Relaxed structures: Pm-3m TiRe(100) on Fm-3m TiN(100)

1 cell of TiRe(100) on 1 of TiN(100), with [001] along [011]; the film is strained by −3.4% and −3.4% in the plane and +3.5% along its normal. The learned potential PET-MAD placed the film on the substrate, for up to three pairs of terminations. DFT then relaxed up to 6 Å on each side of the interface, with the rest of the substrate held and the rest of the film rigid, and the same atoms of each slab alone.

The interface (6 N, 4 Re and 10 Ti atoms), relaxed in r2SCAN+rVV10:
20
Lattice="2.9929 0 0 0 2.9929 0 0 0 38.4" pbc="T T F"
N 0.001 2.993 7.398
Ti 1.496 1.494 7.58
N 1.496 1.495 9.561
Ti 2.991 2.991 9.582
Ti 1.494 1.496 11.662
N 2.992 2.992 11.691
N 1.494 1.496 13.79
Ti 2.991 2.992 13.763
Ti 1.494 1.495 15.905
N 2.991 2.991 15.915
N 1.494 1.495 17.922
Ti 2.99 2.991 18.133
Re 1.494 1.494 19.977
Ti 2.99 2.991 21.554
Re 1.494 1.494 23.149
Ti 2.99 2.99 24.754
Re 1.493 1.494 26.35
Ti 2.99 0 27.94
Re 1.493 1.495 29.582
Ti 2.993 0 31.054

The strained slab of Pm-3m TiRe(100) alone (4 Re and 4 Ti atoms), relaxed in r2SCAN+rVV10:
8
Lattice="2.9929 0 0 0 2.9929 0 0 0 24" pbc="T T F"
Re 1.495 1.489 6.48
Ti 2.991 2.986 8.016
Re 1.495 1.49 9.586
Ti 2.991 2.986 11.207
Re 1.494 1.49 12.792
Ti 2.991 2.989 14.382
Re 1.494 1.49 16.024
Ti 0.001 2.989 17.496
